Relaxed structures from a DFT study of cleavage through a sheet of Be on Si sites in the (111) plane of Si (Fd-3m); 1.95 Be per nm² or 1 per 4 primitive cells of the plane, neutral cell, cut between atomic planes 2.36 Å apart

They can include metastable forms, forms that only their symmetry keeps from distorting, and reference structures, such as a clean host or a free molecule. Many lattices were held, and may come from another functional. Learned potentials proposed many of the starting structures, and made any amorphous part.

A slab (1 Be and 47 Si atoms), relaxed in r2SCAN with the first 16 atoms held:
48
Lattice="7.6933 0 0 3.8467 6.6626 0 0 0 29" pbc="T T F"
Si 3.845 0 12.532
Si 7.692 0 12.532
Si 5.768 3.331 12.532
Si 9.615 3.331 12.532
Si 1.922 1.11 13.317
Si 5.768 1.11 13.317
Si 3.845 4.442 13.317
Si 7.692 4.442 13.317
Si 1.922 1.11 15.672
Si 5.768 1.11 15.672
Si 3.845 4.442 15.672
Si 7.692 4.442 15.672
Si 3.845 2.221 16.458
Si 7.692 2.221 16.458
Si 5.768 5.552 16.458
Si 9.615 5.552 16.458
Si 7.692 1.141 5.85
Si 3.845 1.141 5.855
Si 1.921 0.015 6.337
Si 5.769 0.015 6.337
Si 5.768 4.501 7.119
Si 9.615 4.501 7.119
Si 3.845 3.113 7.169
Si 7.692 3.112 7.167
Si 5.769 5.48 9.337
Si 9.615 5.48 9.337
Si 3.845 2.283 9.404
Si 7.692 2.282 9.4
Si 3.845 6.652 10.077
Si 7.692 6.653 10.077
Si 1.92 3.316 10.25
Si 5.77 3.316 10.25
Si 5.74 5.575 18.762
Si 9.643 5.575 18.762
Si 3.845 2.229 18.879
Si 7.692 2.26 18.879
Si 7.692 6.605 19.538
Si 7.692 0 19.633
Si 5.763 3.377 19.673
Si 9.62 3.377 19.673
Si 7.692 5.898 21.774
Si 5.762 4.549 21.897
Si 9.621 4.549 21.897
Si 3.845 5.846 21.945
Be 7.692 1.311 22.045
Si 1.933 2.311 22.214
Si 5.757 2.311 22.214
Si 3.845 1.299 22.954

A slab (1 Be and 47 Si atoms), relaxed in r2SCAN with the first 16 atoms held:
48
Lattice="7.6933 0 0 3.8467 6.6626 0 0 0 29" pbc="T T F"
Si 3.844 0 12.532
Si 7.691 0 12.532
Si 5.767 3.331 12.532
Si 9.614 3.331 12.532
Si 1.921 1.11 13.317
Si 5.767 1.11 13.317
Si 3.844 4.442 13.317
Si 7.691 4.442 13.317
Si 1.921 1.11 15.672
Si 5.767 1.11 15.672
Si 3.844 4.442 15.672
Si 7.691 4.442 15.672
Si 3.844 2.221 16.458
Si 7.691 2.221 16.458
Si 5.767 5.552 16.458
Si 9.614 5.552 16.458
Si 3.844 1.149 5.849
Si 7.691 1.149 5.848
Si 1.921 0.027 6.338
Si 5.768 0.027 6.338
Si 5.767 4.51 7.119
Si 9.614 4.51 7.119
Si 3.844 3.118 7.168
Si 7.691 3.118 7.168
Si 5.767 5.481 9.338
Si 9.614 5.481 9.338
Si 3.844 2.284 9.403
Si 7.691 2.284 9.402
Si 3.844 6.653 10.077
Si 7.691 6.653 10.077
Si 1.92 3.317 10.25
Si 5.768 3.317 10.25
Si 3.844 2.229 18.814
Si 7.691 2.221 18.823
Si 5.76 5.548 18.814
Si 9.621 5.548 18.814
Si 3.844 0 19.565
Si 7.691 0.007 19.601
Si 5.772 3.328 19.6
Si 9.609 3.328 19.6
Si 3.844 0.006 21.974
Si 2.008 3.394 21.995
Si 5.68 3.394 21.995
Si 3.844 6.57 21.997
Si 1.886 1.142 22.312
Si 5.802 1.142 22.312
Si 7.691 4.41 22.339
Be 3.844 4.451 22.331

A slab (1 Be and 47 Si atoms), relaxed in r2SCAN with the first 16 atoms held:
48
Lattice="7.6933 0 0 3.8467 6.6626 0 0 0 29" pbc="T T F"
Si 0 0 12.532
Si 3.847 0 12.532
Si 1.923 3.331 12.532
Si 5.77 3.331 12.532
Si 1.923 1.11 13.317
Si 5.77 1.11 13.317
Si 3.847 4.442 13.317
Si 7.693 4.442 13.317
Si 1.923 1.11 15.672
Si 5.77 1.11 15.672
Si 3.847 4.442 15.672
Si 7.693 4.442 15.672
Si 3.847 2.221 16.458
Si 7.693 2.221 16.458
Si 5.77 5.552 16.458
Si 9.617 5.552 16.458
Si 3.847 1.141 5.855
Si 7.694 1.141 5.853
Si 1.923 0.014 6.333
Si 5.77 0.014 6.335
Si 5.77 4.502 7.12
Si 9.616 4.5 7.118
Si 3.847 3.114 7.168
Si 7.693 3.112 7.168
Si 5.769 5.482 9.337
Si 9.615 5.481 9.335
Si 3.848 2.283 9.403
Si 7.694 2.281 9.403
Si 3.844 6.651 10.078
Si 7.693 6.653 10.077
Si 1.924 3.316 10.249
Si 5.771 3.317 10.249
Si 3.763 2.173 18.754
Si 7.678 2.247 18.843
Si 5.784 5.527 18.842
Si 9.673 5.587 18.834
Si 5.661 3.269 19.539
Si 9.636 3.382 19.65
Si 0.084 0.049 19.665
Si 7.745 6.655 19.651
Si 4.976 2.873 21.75
Si 4.828 0.552 21.902
Si 2.891 3.906 21.901
Si 0.766 0.444 21.995
Si 8.638 2.769 22.122
Be 10.466 6.043 22.086
Si 6.716 6.098 22.121
Si 6.771 3.91 22.872

A slab (1 Be and 47 Si atoms, net moment 1.9 μB), relaxed in r2SCAN with the first 16 atoms held:
48
Lattice="7.6933 0 0 3.8467 6.6626 0 0 0 29" pbc="T T F"
Si 3.844 0 12.532
Si 7.691 0 12.532
Si 5.767 3.331 12.532
Si 9.614 3.331 12.532
Si 1.921 1.11 13.317
Si 5.767 1.11 13.317
Si 3.844 4.442 13.317
Si 7.691 4.442 13.317
Si 1.921 1.11 15.672
Si 5.767 1.11 15.672
Si 3.844 4.442 15.672
Si 7.691 4.442 15.672
Si 3.844 2.221 16.458
Si 7.691 2.221 16.458
Si 5.767 5.552 16.458
Si 9.614 5.552 16.458
Si 3.844 1.151 5.849
Si 7.691 1.151 5.847
Si 1.92 0.028 6.337
Si 5.768 0.028 6.337
Si 5.767 4.512 7.121
Si 9.614 4.512 7.121
Si 3.844 3.12 7.169
Si 7.691 3.12 7.168
Si 5.767 5.482 9.339
Si 9.614 5.482 9.339
Si 3.844 2.285 9.402
Si 7.691 2.285 9.401
Si 3.844 6.655 10.077
Si 7.691 6.654 10.077
Si 1.92 3.318 10.25
Si 5.768 3.318 10.25
Si 3.844 2.235 18.811
Si 7.691 2.222 18.826
Si 5.755 5.546 18.812
Si 9.627 5.546 18.812
Si 3.844 0 19.525
Si 7.691 0.008 19.613
Si 5.772 3.329 19.611
Si 9.609 3.329 19.611
Si 7.691 6.659 21.907
Si 2.003 3.386 22.008
Si 5.685 3.386 22.008
Si 3.844 6.565 22.016
Be 3.844 4.441 22.34
Si 1.892 1.132 22.367
Si 5.796 1.132 22.367
Si 7.691 4.409 22.417

A slab (1 Be and 47 Si atoms), relaxed in r2SCAN with the first 16 atoms held:
48
Lattice="7.6933 0 0 3.8467 6.6626 0 0 0 29" pbc="T T F"
Si 3.845 0 12.532
Si 7.692 0 12.532
Si 5.769 3.331 12.532
Si 9.615 3.331 12.532
Si 1.922 1.11 13.317
Si 5.769 1.11 13.317
Si 3.845 4.442 13.317
Si 7.692 4.442 13.317
Si 1.922 1.11 15.672
Si 5.769 1.11 15.672
Si 3.845 4.442 15.672
Si 7.692 4.442 15.672
Si 3.845 2.221 16.458
Si 7.692 2.221 16.458
Si 5.769 5.552 16.458
Si 9.615 5.552 16.458
Si 3.843 1.14 5.852
Si 7.69 1.141 5.852
Si 1.92 0.014 6.335
Si 5.767 0.015 6.339
Si 5.767 4.501 7.118
Si 9.614 4.5 7.118
Si 3.844 3.111 7.169
Si 7.69 3.112 7.169
Si 5.767 5.482 9.334
Si 9.614 5.483 9.334
Si 3.844 2.284 9.404
Si 7.69 2.284 9.404
Si 3.844 6.652 10.077
Si 7.69 6.652 10.077
Si 5.767 3.319 10.25
Si 1.921 3.319 10.25
Si 9.619 5.514 18.787
Si 5.771 5.565 18.768
Si 3.849 2.178 18.856
Si 7.694 2.179 18.855
Si 5.771 3.356 19.53
Si 1.925 3.316 19.608
Si 3.839 6.574 19.678
Si 7.704 6.572 19.677
Si 5.773 3.956 21.784
Si 9.616 3.976 21.923
Si 3.834 5.283 21.905
Si 7.71 5.29 21.897
Si 3.877 0.869 22.183
Si 7.677 0.864 22.171
Be 1.928 1.844 22.157
Si 5.779 1.894 22.971

A periodic cell of the crystal with a sheet of the guest (BeSi47), relaxed in r2SCAN with its height free:
{"group": "P3m1", "cell": {"a": 7.693, "c": 18.843}, "sites": [["Be", "1a", 0, 0, 0.059], ["Si", "1a", 0, 0, 0.4379], ["Si", "1a", 0, 0, 0.563], ["Si", "1a", 0, 0, 0.9431], ["Si", "1b", "1/3", "2/3", 0.2715], ["Si", "1b", "1/3", "2/3", 0.3964], ["Si", "1b", "1/3", "2/3", 0.7716], ["Si", "1b", "1/3", "2/3", 0.8968], ["Si", "1c", "2/3", "1/3", 0.1041], ["Si", "1c", "2/3", "1/3", 0.2292], ["Si", "1c", "2/3", "1/3", 0.6045], ["Si", "1c", "2/3", "1/3", 0.7294], ["Si", "3d", 0, 0.5, 0.438], ["Si", "3d", 0.0018, 0.5009, 0.063], ["Si", "3d", 0.1607, 0.3213, 0.1042], ["Si", "3d", 0.1666, 0.3332, 0.7299], ["Si", "3d", 0.1667, 0.3334, 0.6048], ["Si", "3d", 0.167, 0.3339, 0.2285], ["Si", "3d", 0.3295, 0.1647, 0.8964], ["Si", "3d", 0.3331, 0.1665, 0.2712], ["Si", "3d", 0.3335, 0.1667, 0.3962], ["Si", "3d", 0.334, 0.167, 0.7715], ["Si", "3d", 0.5, 0, 0.563], ["Si", "3d", 0.5006, 0.0012, 0.9381]]}
